Relaxed structures from a DFT study of bis(N,N'-diisopropylacetamidinato)nickel adsorbed on hydroxylated α-Al2O3(0001), with 15.3 bridging OH per nm²

They can include metastable forms and reference structures, such as a clean host or a free molecule. Learned potentials proposed many of the starting structures, and made any amorphous part.

A slab (Al49C16H55N4NiO84, net moment 2 μB), relaxed in r2SCAN+rVV10 with the first 35 atoms held:
209
Lattice="12.5758 0 0 -6.2879 10.891 0 0 0 31" pbc="T T F"
Al 0.001 0 5
Al 8.085 1.556 5
Al 3.594 3.112 5
Al -0.897 4.668 5
Al 7.187 6.224 5
Al 2.696 7.78 5
Al -1.796 9.335 5
O 11.002 0.59 5.137
O 1.299 1.069 5.137
O 3.871 1.453 5.137
O 6.511 2.146 5.137
O 9.383 2.625 5.137
O -0.621 3.009 5.137
O 2.019 3.702 5.137
O 4.892 4.181 5.137
O 7.464 4.565 5.137
O -2.472 5.258 5.137
O 0.401 5.737 5.137
O 2.972 6.121 5.137
O 5.612 6.814 5.137
O -4.091 7.293 5.137
O -1.519 7.677 5.137
O 1.121 8.369 5.137
O 3.994 8.848 5.137
O 6.565 9.233 5.137
O -3.37 9.925 5.137
O -0.498 10.404 5.137
O 2.074 10.789 5.137
Al 5.391 1.038 6.002
Al 0.899 2.594 6.002
Al 8.984 4.149 6.002
Al 4.492 5.705 6.002
Al 0.001 7.261 6.002
Al -4.49 8.817 6.002
Al 3.594 10.373 6.002
Al 2.696 0.518 6.281
Al 10.78 2.075 6.281
Al 6.289 3.631 6.281
Al 1.796 5.188 6.281
Al -2.693 6.743 6.281
Al 5.391 8.298 6.281
Al 0.899 9.854 6.281
O 4.272 0.068 7.284
O 6.787 0.559 7.278
O 9.598 0.933 7.279
O -0.215 1.62 7.281
O 2.296 2.115 7.282
O 5.103 2.488 7.281
O 7.87 3.176 7.28
O 10.385 3.669 7.279
O 0.615 4.043 7.28
O 3.375 4.733 7.28
O 5.892 5.226 7.276
O 8.702 5.599 7.277
O -1.115 6.29 7.278
O 1.4 6.784 7.276
O 4.209 7.156 7.278
O 6.971 7.843 7.28
O -3.093 8.341 7.278
O -0.284 8.715 7.278
O 2.48 9.402 7.28
O 4.993 9.893 7.277
O -4.775 10.269 7.281
Al 3.591 3.114 8.149
Al 7.191 6.219 8.149
Al 6.288 10.889 8.148
Al 8.085 1.553 8.15
Al -0.896 4.67 8.154
Al 2.696 7.778 8.154
Al -1.795 9.335 8.154
Al 5.381 1.041 8.615
Al 0.897 2.594 8.61
Al 8.988 4.147 8.612
Al 4.491 5.708 8.607
Al -0.001 7.267 8.612
Al -4.491 8.813 8.611
Al 3.588 10.37 8.61
O 8.36 0.122 9.464
O 11.183 0.472 9.467
O 1.104 0.964 9.478
O 3.856 1.68 9.477
O 6.694 2.034 9.466
O 9.2 2.518 9.469
O -0.616 3.218 9.471
O 2.199 3.596 9.477
O 4.71 4.076 9.456
O 7.467 4.784 9.461
O -2.279 5.135 9.467
O 0.214 5.634 9.456
O 2.975 6.351 9.458
O 5.802 6.694 9.465
O 8.305 7.182 9.462
O -1.522 7.906 9.457
O 1.309 8.264 9.462
O 3.809 8.741 9.465
O 6.562 9.446 9.462
O -3.195 9.816 9.476
O -0.691 10.306 9.467
Al 2.681 0.516 10.4
Al 10.783 2.067 10.387
Al 6.294 3.629 10.383
Al 1.8 5.221 10.389
Al -2.679 6.734 10.382
Al 5.39 8.277 10.386
Al 0.897 9.857 10.384
Al 8.063 1.577 10.722
Al 3.585 3.148 10.71
Al -0.889 4.673 10.73
Al 7.178 6.237 10.719
Al 2.679 7.811 10.732
Al -1.824 9.365 10.728
Al 6.251 10.864 10.715
O -0.274 8.893 11.549
O 4.05 0.004 11.632
O 6.934 0.451 11.61
O 9.604 1.103 11.576
O 2.397 2.059 11.63
O 5.111 2.658 11.557
O 7.665 3.099 11.629
O -2.016 3.544 11.615
H 8.411 3.722 11.649
O 0.654 4.329 11.625
O 3.19 4.669 11.613
O 6.049 5.109 11.609
H 3.937 5.29 11.641
O 8.717 5.761 11.567
O -1.309 6.204 11.609
O 1.532 6.699 11.582
H -0.546 6.807 11.63
O 4.219 7.308 11.564
O 6.774 7.759 11.62
O -2.939 8.218 11.606
H 7.526 8.375 11.637
O 2.273 9.332 11.631
O 5.118 9.751 11.593
O -4.781 10.458 11.589
H 4.804 0.618 11.658
O -0.442 1.483 11.651
H 0.407 1.942 11.67
H 3.024 9.95 11.652
H 1.075 3.477 11.783
H 7.321 0.155 12.437
H 6.445 4.818 12.434
H 1.786 6.333 12.432
H -2.54 7.922 12.428
H 5.468 9.49 12.448
H 9.744 1.399 12.476
H 2.759 1.757 12.475
H 5.281 2.917 12.463
H -1.625 3.297 12.456
H 8.873 6.04 12.469
H 4.396 7.542 12.475
H -0.068 9.07 12.465
H -4.657 10.671 12.522
H -0.088 2.526 13.934
H 3.576 3.463 13.941
H -1.436 8.712 13.941
H 6.656 8.96 13.865
H 11.906 0.383 13.989
H 1.315 3.611 13.952
H 5.451 1.752 14.054
H -0.799 7.058 14.084
H -3.811 7.527 14.174
C 0.799 2.819 14.495
H -2.997 5.973 14.522
C -1.089 7.949 14.646
C 1.686 1.635 14.714
H 5.933 3.338 14.707
H 5.1 8.962 14.734
C 6.131 9.328 14.749
N 1.27 0.368 14.757
C 5.266 2.483 14.845
C 6.167 10.85 14.845
N 2.999 1.701 14.912
C 3.801 2.911 14.868
C -3.362 6.909 14.959
H -0.215 8.355 15.161
H 0.48 3.226 15.458
C -2.219 7.673 15.632
H 6.634 8.898 15.619
Ni -3.257 10.711 15.555
H 8.425 6.674 15.676
H 5.524 2.006 15.796
C 3.557 3.859 16.044
H 4.193 4.743 15.955
C 11.777 0.398 16.142
H 2.521 4.195 16.088
N -2.687 8.939 16.144
H 10.736 0.063 16.163
H -0.789 1.481 16.266
H -1.827 7.053 16.449
H 3.795 3.36 16.987
H 6.013 10.843 16.991
C -2.888 9.229 17.429
N -3.424 10.431 17.569
H 2.013 2.01 17.82
H 4.569 1.517 18.226
H -3.053 7.339 18.419
H 0.833 0.991 18.646
H -1.468 8.087 18.558
C -2.54 8.294 18.55
C 1.837 1.407 18.714
C 2.88 0.301 18.799
C 4.272 0.879 19.062
H 5.014 0.083 19.156
H -2.818 8.706 19.517
H 1.886 2.058 19.589
H -3.676 10.544 19.647
H 4.291 1.478 19.976

A slab (Al49C16H55N4NiO84, net moment 2 μB), relaxed in r2SCAN+rVV10 with the first 35 atoms held:
209
Lattice="12.5758 0 0 -6.2879 10.891 0 0 0 31" pbc="T T F"
Al 0.001 0 5
Al 8.085 1.556 5
Al 3.594 3.112 5
Al -0.897 4.668 5
Al 7.187 6.224 5
Al 2.696 7.78 5
Al -1.796 9.335 5
O 11.002 0.59 5.137
O 1.299 1.069 5.137
O 3.871 1.453 5.137
O 6.511 2.146 5.137
O 9.383 2.625 5.137
O -0.621 3.009 5.137
O 2.019 3.702 5.137
O 4.892 4.181 5.137
O 7.464 4.565 5.137
O -2.472 5.258 5.137
O 0.401 5.737 5.137
O 2.972 6.121 5.137
O 5.612 6.814 5.137
O -4.091 7.293 5.137
O -1.519 7.677 5.137
O 1.121 8.369 5.137
O 3.994 8.848 5.137
O 6.565 9.233 5.137
O -3.37 9.925 5.137
O -0.498 10.404 5.137
O 2.074 10.789 5.137
Al 5.391 1.038 6.002
Al 0.899 2.594 6.002
Al 8.984 4.149 6.002
Al 4.492 5.705 6.002
Al 0.001 7.261 6.002
Al -4.49 8.817 6.002
Al 3.594 10.373 6.002
Al 2.696 0.519 6.28
Al 10.78 2.075 6.281
Al 6.289 3.631 6.281
Al 1.797 5.187 6.282
Al -2.694 6.742 6.281
Al 5.39 8.298 6.281
Al 0.899 9.854 6.28
O 4.275 0.066 7.279
O 6.789 0.559 7.277
O 9.598 0.933 7.278
O -0.216 1.622 7.281
O 2.297 2.115 7.279
O 5.106 2.489 7.278
O 7.869 3.177 7.28
O 10.383 3.671 7.279
O 0.615 4.045 7.281
O 3.376 4.733 7.282
O 5.891 5.226 7.278
O 8.7 5.6 7.279
O -1.114 6.288 7.281
O 1.398 6.783 7.278
O 4.208 7.156 7.28
O 6.97 7.845 7.281
O -3.093 8.338 7.278
O -0.283 8.712 7.278
O 2.479 9.4 7.279
O 4.993 9.895 7.278
O -4.775 10.269 7.279
Al 8.087 1.555 8.149
Al -1.794 9.334 8.147
Al 0.001 0 8.151
Al 3.594 3.111 8.15
Al -0.896 4.667 8.155
Al 7.187 6.221 8.151
Al 2.695 7.778 8.153
Al 5.389 1.038 8.608
Al 0.897 2.597 8.613
Al 8.983 4.15 8.611
Al 4.485 5.708 8.613
Al -0.002 7.26 8.613
Al -4.495 8.816 8.611
Al 3.591 10.372 8.611
O 8.36 0.12 9.462
O 11.186 0.479 9.468
O 1.112 0.966 9.467
O 3.87 1.676 9.462
O 6.697 2.034 9.464
O 9.196 2.519 9.464
O -0.619 3.233 9.468
O 2.201 3.587 9.477
O 4.708 4.077 9.464
O 7.464 4.788 9.464
O -2.287 5.146 9.468
O 0.214 5.634 9.473
O 2.964 6.343 9.464
O 5.797 6.698 9.469
O 8.297 7.186 9.465
O -1.522 7.9 9.46
O 1.304 8.258 9.467
O 3.806 8.743 9.464
O 6.564 9.457 9.465
O -3.188 9.816 9.465
O -0.686 10.301 9.462
Al 2.695 0.517 10.376
Al 10.779 2.074 10.386
Al 6.293 3.629 10.377
Al 1.795 5.187 10.408
Al -2.694 6.74 10.386
Al 5.389 8.297 10.386
Al 0.898 9.851 10.383
Al 12.553 0.021 10.724
Al 8.063 1.573 10.719
Al 3.576 3.133 10.719
Al -0.916 4.688 10.729
Al 7.164 6.246 10.724
Al 2.671 7.795 10.725
Al -1.82 9.352 10.715
O 4.221 7.315 11.549
O 6.936 0.443 11.605
H 4.838 0.59 11.633
O 9.603 1.097 11.568
O -0.424 1.542 11.633
O 2.469 1.992 11.629
O 5.122 2.65 11.558
O 7.667 3.096 11.628
O 10.523 3.553 11.599
H 8.429 3.701 11.642
O 0.619 4.225 11.595
O 3.177 4.655 11.614
O 6.056 5.104 11.63
H 3.913 5.289 11.636
O 8.707 5.768 11.57
O -1.324 6.211 11.634
O 1.555 6.673 11.627
O 6.762 7.766 11.631
O -2.956 8.226 11.591
O -0.279 8.883 11.56
O 2.275 9.324 11.625
O 5.136 9.78 11.605
H 3.027 9.941 11.637
O -4.768 10.441 11.572
O -2.213 10.876 11.63
H 0.318 2.169 11.659
H -0.568 6.823 11.656
H 7.516 8.38 11.653
H 7.324 0.154 12.434
H 2.93 1.637 12.393
H -1.674 3.268 12.433
H 6.523 4.785 12.408
H -2.591 7.962 12.439
H 5.503 9.49 12.444
H 9.767 1.356 12.474
H 5.309 2.904 12.46
H 0.775 4.549 12.487
H 8.883 6.028 12.474
H 1.916 6.447 12.493
H 4.384 7.538 12.464
H -0.132 9.166 12.462
H -4.622 10.729 12.473
H 1.239 2.814 13.811
H 3.418 8.685 13.819
H 3.498 3.144 13.918
H 4.652 4.49 13.914
H -0.933 4.115 14.025
H -1.266 7.989 13.95
H -2.151 9.528 14.095
H 0.955 9.508 14.143
H 4.845 6.601 14.171
H 6.163 0.024 14.374
H -1.052 2.406 14.529
C 3.847 4.013 14.472
C 2.722 4.976 14.68
C -1.706 8.703 14.656
C 0.922 3.275 14.758
C -0.599 3.373 14.755
N 1.441 4.632 14.821
N 2.871 6.291 14.796
C 3.923 8.458 14.761
H 4.869 9.004 14.805
C 4.148 6.96 14.947
C 0.388 10.091 14.878
H -2.488 8.178 15.208
H 4.237 3.68 15.438
Ni 1.014 6.417 15.568
H 3.279 8.824 15.567
C -0.608 9.184 15.603
H 1.115 10.508 15.578
H -0.955 3.705 15.735
H 0.925 1.386 15.814
H 2.458 2.254 15.939
C 1.375 2.377 15.911
N 0.073 8.03 16.14
C 4.787 6.706 16.313
H 5.744 7.227 16.395
H -1.075 9.762 16.411
H 4.962 5.643 16.488
H 1.056 2.801 16.866
H 4.119 7.074 17.094
C 0.288 7.778 17.428
N 1.058 6.711 17.583
H 2.413 4.481 17.852
H -0.201 4.397 18.144
H 0.067 9.646 18.448
H -1.368 8.631 18.49
C -0.277 8.614 18.54
H 3.306 5.715 18.743
C 2.414 5.091 18.759
C 1.153 5.943 18.805
C -0.09 5.072 18.997
H -0.991 5.686 19.057
H 0.019 8.238 19.515
H 2.468 4.428 19.625
H 1.236 6.619 19.669
H -0.021 4.471 19.907

A slab (Al49C16H55N4NiO84, net moment 2 μB), relaxed in r2SCAN+rVV10 with the first 35 atoms held:
209
Lattice="12.5758 0 0 -6.2879 10.891 0 0 0 31" pbc="T T F"
Al 0.001 0 5
Al 8.085 1.556 5
Al 3.594 3.112 5
Al -0.897 4.668 5
Al 7.187 6.224 5
Al 2.696 7.78 5
Al -1.796 9.335 5
O 11.002 0.59 5.137
O 1.299 1.069 5.137
O 3.871 1.453 5.137
O 6.511 2.146 5.137
O 9.383 2.625 5.137
O -0.621 3.009 5.137
O 2.019 3.702 5.137
O 4.892 4.181 5.137
O 7.464 4.565 5.137
O -2.472 5.258 5.137
O 0.401 5.737 5.137
O 2.972 6.121 5.137
O 5.612 6.814 5.137
O -4.091 7.293 5.137
O -1.519 7.677 5.137
O 1.121 8.369 5.137
O 3.994 8.848 5.137
O 6.565 9.233 5.137
O -3.37 9.925 5.137
O -0.498 10.404 5.137
O 2.074 10.789 5.137
Al 5.391 1.038 6.002
Al 0.899 2.594 6.002
Al 8.984 4.149 6.002
Al 4.492 5.705 6.002
Al 0.001 7.261 6.002
Al -4.49 8.817 6.002
Al 3.594 10.373 6.002
Al 2.696 0.519 6.28
Al 10.78 2.075 6.281
Al 6.289 3.631 6.28
Al 1.797 5.187 6.281
Al -2.694 6.742 6.281
Al 5.39 8.299 6.281
Al 0.899 9.854 6.281
O 4.276 0.065 7.281
O 6.789 0.558 7.278
O 9.598 0.933 7.28
O -0.217 1.622 7.28
O 2.297 2.115 7.278
O 5.107 2.489 7.277
O 7.869 3.177 7.28
O 10.382 3.671 7.279
O 0.614 4.044 7.28
O 3.376 4.733 7.28
O 5.89 5.227 7.278
O 8.7 5.601 7.278
O -1.115 6.289 7.281
O 1.399 6.783 7.278
O 4.208 7.157 7.279
O 6.969 7.845 7.28
O -3.092 8.339 7.278
O -0.284 8.713 7.279
O 2.479 9.401 7.281
O 4.992 9.895 7.278
O -4.775 10.268 7.278
Al 0.001 0 8.149
Al 3.594 3.11 8.147
Al 7.188 6.222 8.15
Al 8.086 1.554 8.15
Al -0.897 4.667 8.155
Al 2.695 7.778 8.151
Al -1.795 9.333 8.152
Al 5.388 1.036 8.61
Al 0.895 2.596 8.613
Al 8.982 4.15 8.611
Al 4.487 5.707 8.61
Al -0.002 7.261 8.613
Al -4.494 8.818 8.611
Al 3.591 10.373 8.612
O 8.361 0.121 9.466
O 11.184 0.479 9.47
O 1.112 0.964 9.462
O 3.869 1.677 9.46
O 6.695 2.032 9.464
O 9.198 2.522 9.469
O -0.623 3.233 9.466
O 2.201 3.591 9.471
O 4.706 4.075 9.462
O 7.461 4.788 9.46
O -2.289 5.143 9.471
O 0.213 5.63 9.466
O 2.971 6.345 9.462
O 5.795 6.701 9.47
O 8.296 7.188 9.464
O -1.522 7.901 9.464
O 1.305 8.26 9.466
O 3.808 8.744 9.467
O 6.563 9.456 9.463
O -3.187 9.814 9.467
O -0.685 10.3 9.469
Al 2.694 0.519 10.381
Al 10.781 2.076 10.389
Al 6.289 3.628 10.378
Al 1.792 5.186 10.397
Al -2.696 6.74 10.385
Al 5.392 8.297 10.389
Al 0.899 9.852 10.389
Al 12.554 0.021 10.718
Al 8.063 1.574 10.72
Al 3.573 3.134 10.714
Al -0.915 4.688 10.73
Al 7.164 6.243 10.721
Al 2.676 7.8 10.72
Al -1.821 9.355 10.725
O 6.938 0.444 11.612
H 4.823 0.6 11.647
O 9.602 1.106 11.579
O -0.419 1.544 11.621
O 2.448 2.003 11.604
O 5.114 2.652 11.561
O 7.659 3.097 11.621
O -2.034 3.555 11.632
H 8.407 3.718 11.639
O 0.621 4.226 11.589
O 3.185 4.663 11.617
O 6.042 5.107 11.61
H 3.933 5.285 11.625
O 8.706 5.765 11.56
O -1.321 6.217 11.621
O 1.544 6.672 11.588
H -0.57 6.835 11.624
O 4.215 7.323 11.571
O 6.766 7.764 11.632
O -2.951 8.226 11.606
H 7.521 8.377 11.648
O -0.279 8.879 11.569
O 2.272 9.319 11.632
O 5.143 9.78 11.609
O -4.769 10.435 11.562
O -2.222 10.88 11.632
H 0.333 2.162 11.659
H 3.024 9.936 11.657
H 7.337 0.154 12.436
H 2.859 1.695 12.414
H -1.594 3.257 12.434
H 6.455 4.805 12.423
H 1.887 6.392 12.44
H -2.581 7.945 12.447
H 5.536 9.502 12.44
H 9.744 1.408 12.477
H 5.305 2.891 12.467
H 0.743 4.457 12.518
H 8.865 6.025 12.467
H 4.375 7.591 12.476
H -0.107 9.117 12.479
H -4.605 10.682 12.472
H 3.386 3.851 13.666
H 11.948 0.587 13.829
H 8.962 4.094 13.848
H 0.259 6.893 13.762
H -2.309 6.337 14.022
H 1.792 0.886 14.146
H 7.458 4.911 14.302
H 2.576 5.947 14.293
H 3.397 2.238 14.433
H -3.886 7.116 14.363
C 3.119 3.284 14.562
C 8.352 4.418 14.695
C 0.755 7.03 14.723
H 1.264 7.997 14.723
H 6.339 10.087 14.714
C 12.416 0.269 14.762
C 1.653 3.446 14.82
N 1.037 4.637 14.836
C -3.017 6.62 14.81
C 1.121 1.059 15.003
C 1.736 5.897 15.009
N 0.794 2.469 15.06
H 8.041 3.531 15.25
H 3.693 3.676 15.404
H -0.014 7.035 15.5
H -2.515 7.338 15.463
H 11.719 0.439 15.588
Ni -0.598 3.796 15.619
C 9.139 5.372 15.588
N -2.274 4.696 16.12
H -4.177 10.401 16.154
C 1.837 0.563 16.259
H 8.484 5.686 16.411
C 2.301 6.066 16.421
H 2.746 1.136 16.455
H 2.812 7.027 16.521
H 3.005 5.276 16.682
H 1.183 0.662 17.128
H 1.476 6.032 17.137
C -1.994 4.595 17.42
N -0.797 4.066 17.616
H 1.52 2.888 17.974
H -0.691 1.452 18.22
H 8.682 4.541 18.415
H -3.113 6.116 18.43
C 9.647 5.043 18.506
H 1.602 4.423 18.842
C 1.173 3.421 18.862
C -0.348 3.484 18.862
C -0.96 2.096 19.061
H 10.526 2.155 19.101
H -2.523 4.835 19.493
H 1.542 2.901 19.748
H -0.656 4.119 19.706
H -0.605 1.63 19.983

A slab (Al49C16H55N4NiO84, net moment 2 μB), relaxed in r2SCAN+rVV10 with the first 35 atoms held:
209
Lattice="12.5758 0 0 -6.2879 10.891 0 0 0 31" pbc="T T F"
Al 0.001 0 5
Al 8.085 1.556 5
Al 3.594 3.112 5
Al -0.897 4.668 5
Al 7.187 6.224 5
Al 2.696 7.78 5
Al -1.796 9.335 5
O 11.002 0.59 5.137
O 1.299 1.069 5.137
O 3.871 1.453 5.137
O 6.511 2.146 5.137
O 9.383 2.625 5.137
O -0.621 3.009 5.137
O 2.019 3.702 5.137
O 4.892 4.181 5.137
O 7.464 4.565 5.137
O -2.472 5.258 5.137
O 0.401 5.737 5.137
O 2.972 6.121 5.137
O 5.612 6.814 5.137
O -4.091 7.293 5.137
O -1.519 7.677 5.137
O 1.121 8.369 5.137
O 3.994 8.848 5.137
O 6.565 9.233 5.137
O -3.37 9.925 5.137
O -0.498 10.404 5.137
O 2.074 10.789 5.137
Al 5.391 1.038 6.002
Al 0.899 2.594 6.002
Al 8.984 4.149 6.002
Al 4.492 5.705 6.002
Al 0.001 7.261 6.002
Al -4.49 8.817 6.002
Al 3.594 10.373 6.002
Al 2.696 0.52 6.281
Al 10.78 2.075 6.28
Al 6.288 3.631 6.281
Al 1.798 5.186 6.281
Al -2.694 6.742 6.281
Al 5.391 8.298 6.281
Al 0.899 9.854 6.279
O 4.274 0.065 7.281
O 6.789 0.558 7.277
O 9.598 0.933 7.277
O -0.216 1.622 7.281
O 2.297 2.115 7.278
O 5.106 2.488 7.279
O 7.868 3.178 7.28
O 10.382 3.671 7.278
O 0.615 4.045 7.279
O 3.377 4.732 7.282
O 5.89 5.226 7.279
O 8.699 5.601 7.28
O -1.115 6.289 7.281
O 1.398 6.782 7.277
O 4.208 7.156 7.278
O 6.971 7.845 7.282
O -3.092 8.339 7.279
O -0.284 8.712 7.278
O 2.48 9.401 7.278
O 4.993 9.895 7.278
O -4.774 10.268 7.28
Al 8.085 1.555 8.147
Al 2.697 7.777 8.147
Al -1.796 9.335 8.15
Al 0.003 0 8.15
Al 3.594 3.11 8.156
Al -0.898 4.666 8.151
Al 7.186 6.222 8.154
Al 5.385 1.041 8.611
Al 0.898 2.595 8.612
Al 8.977 4.152 8.612
Al 4.49 5.703 8.613
Al -0.003 7.261 8.61
Al -4.493 8.817 8.613
Al 3.593 10.373 8.608
O 8.364 0.12 9.459
O 11.185 0.477 9.467
O 1.113 0.967 9.468
O 3.867 1.675 9.464
O 6.695 2.032 9.465
O 9.199 2.52 9.462
O -0.623 3.233 9.465
O 2.203 3.588 9.471
O 4.704 4.072 9.468
O 7.459 4.789 9.467
O -2.29 5.145 9.47
O 0.212 5.63 9.464
O 2.969 6.344 9.46
O 5.797 6.703 9.466
O 8.299 7.189 9.47
O -1.521 7.9 9.464
O 1.307 8.261 9.459
O 3.807 8.745 9.464
O 6.564 9.457 9.466
O -3.189 9.812 9.474
O -0.685 10.3 9.463
Al 2.695 0.521 10.395
Al 10.78 2.074 10.383
Al 6.286 3.626 10.398
Al 1.798 5.184 10.386
Al -2.695 6.741 10.389
Al 5.39 8.296 10.385
Al 0.901 9.854 10.373
Al 12.552 0.02 10.719
Al 8.065 1.579 10.713
Al 3.579 3.133 10.733
Al -0.921 4.688 10.723
Al 7.163 6.241 10.728
Al 2.672 7.798 10.715
Al -1.816 9.354 10.719
O 6.949 0.442 11.608
H 4.82 0.614 11.628
O 9.603 1.1 11.569
O -0.424 1.545 11.623
O 2.463 1.999 11.623
H 0.324 2.166 11.634
O 5.12 2.658 11.574
O 7.667 3.099 11.615
O -2.045 3.555 11.613
H 8.417 3.718 11.638
O 0.62 4.209 11.573
O 3.167 4.66 11.629
O 6.019 5.119 11.594
H 3.925 5.271 11.639
O 8.705 5.768 11.572
O -1.319 6.211 11.629
O 1.527 6.674 11.582
H -0.561 6.82 11.638
O 4.213 7.326 11.558
O 6.762 7.765 11.631
O -2.936 8.225 11.62
O -0.27 8.88 11.56
O 2.273 9.319 11.632
O 5.142 9.778 11.615
H 3.034 9.926 11.649
O -4.775 10.445 11.582
O -2.211 10.878 11.624
H 7.516 8.378 11.661
H 7.398 0.121 12.394
H -1.641 3.267 12.435
H 1.873 6.425 12.442
H -2.528 7.917 12.432
H 5.558 9.477 12.427
H 9.769 1.38 12.469
H 2.88 1.76 12.458
H 5.309 2.791 12.51
H 0.795 4.472 12.476
H 6.309 4.832 12.462
H 8.864 6.016 12.482
H 4.38 7.569 12.468
H -0.078 9.126 12.464
H -4.656 10.786 12.469
H 1.251 1.97 13.818
H 7.5 4.227 13.821
H 3.033 5.976 13.848
H -1.429 10.332 13.801
H 7.594 1.829 14.148
H 5.54 6.471 14.083
H 2.753 7.715 14.147
H -3.533 10.846 14.073
H 0.216 10.844 14.252
C 2.849 6.733 14.62
H 5.24 8.149 14.572
C -0.827 10.839 14.558
H 0.428 0.662 14.675
C 4.942 1.341 14.738
C 1.26 1.369 14.728
N 5.694 2.443 14.77
C 7.658 3.849 14.83
C 2.589 0.644 14.918
N 3.655 1.633 14.912
C 5.312 7.118 14.935
C 7.137 2.424 14.954
H 8.731 3.887 15.031
H 1.907 6.492 15.118
H 7.141 4.493 15.546
H -0.901 10.283 15.494
H 1.09 2.035 15.579
Ni 4.142 3.454 15.563
C 4.011 6.683 15.607
H 6.152 7.063 15.631
N 4.116 5.334 16.116
H -4.566 9.959 16.119
C -3.761 10.694 16.194
C 7.544 1.852 16.312
H 8.632 1.82 16.408
H 3.798 7.378 16.43
H -2.833 10.155 16.383
H 7.159 0.842 16.465
H 2.324 0.442 17.056
H 7.143 2.49 17.103
C 4.205 5.016 17.407
N 4.366 3.712 17.573
H 4.439 1.109 17.892
H 2.121 2.379 18.215
H 4.894 6.797 18.372
C 4.132 6.029 18.513
H 3.162 6.531 18.512
C 4.752 1.65 18.787
H 5.837 1.739 18.764
C 4.093 3.022 18.817
C 2.585 2.906 19.052
H 2.125 3.894 19.119
H 4.281 5.569 19.487
H 4.47 1.064 19.664
H 4.527 3.581 19.659
H 2.364 2.36 19.972
